Relaxed point defects in BaKSnAgTe4 (I222)

Each is one defect in a periodic cell, named by the atoms that it adds and removes. Nearby atoms may have rearranged, and its site needn't be the most stable one. Unless it was free, the lattice is the bulk crystal's, which may come from another functional.

One Ag vacancy (Ag7Ba8K8Sn8Te32), relaxed in r2SCAN:
63
Lattice="8.4248 -8.5306 7.5674 16.8497 0 15.1349 -16.8497 17.0612 0" pbc="T T T"
Te -9.963 11.285 1.739
Te -1.466 2.717 1.754
Sn -4.212 8.531 3.795
K -8.468 8.578 3.757
Te -5.809 6.928 5.356
Te 2.72 -1.526 5.578
Te -1.486 5.781 5.722
Te -6.939 11.281 5.722
Te 1.478 2.747 5.753
Te -9.903 14.315 5.753
Sn -0.008 4.265 7.542
Sn -8.417 12.796 7.542
K 4.212 -4.251 7.567
Ba 0.02 0 7.567
Ag 4.212 0 7.567
Ba 8.405 0 7.567
K 4.212 4.251 7.567
K -4.212 4.48 7.567
Ba -8.283 8.531 7.567
Ba -0.142 8.531 7.567
K -4.212 12.581 7.567
Te 9.963 -2.754 9.306
Te 1.466 5.814 9.322
Te 6.947 2.747 9.381
Te -1.486 11.281 9.413
Te 5.705 -1.526 9.556
Te 2.72 1.526 9.556
Te -2.616 6.928 9.779
Te -5.809 10.133 9.779
Ag 8.452 -4.264 11.307
K 8.468 -0.047 11.324
Ag -0.027 4.264 11.307
Ba 4.205 4.29 11.327
Sn -4.212 8.531 11.34
Ba 12.644 -4.24 11.375
Sn 12.637 0 11.361
Ag 8.398 4.266 11.396
K 0.043 8.578 11.378
Ag 0.027 12.795 11.396
Te 5.809 1.603 12.923
Te 14.13 -7.005 13.146
Te 2.727 7.009 13.141
Te 11.14 -1.517 13.154
Te 9.891 2.717 13.381
Te 6.887 5.777 13.396
Te 1.538 11.285 13.396
Te -1.466 14.345 13.381
Ag 12.637 0 15.135
Ag 4.212 8.531 15.135
Sn 16.857 -4.265 15.16
Sn 8.417 4.265 15.16
Te 9.903 5.784 16.949
Te 18.335 -2.75 16.98
Te 14.135 -1.517 17.116
Te 11.14 1.517 17.116
Te 5.697 7.009 17.128
Te 2.727 10.053 17.128
Ba 21.055 -4.29 18.942
Sn 12.637 0 18.909
K 16.807 -0.047 18.946
Ba 12.644 4.24 18.895
Te 22.56 -7.013 20.721
Te 14.122 1.522 20.709
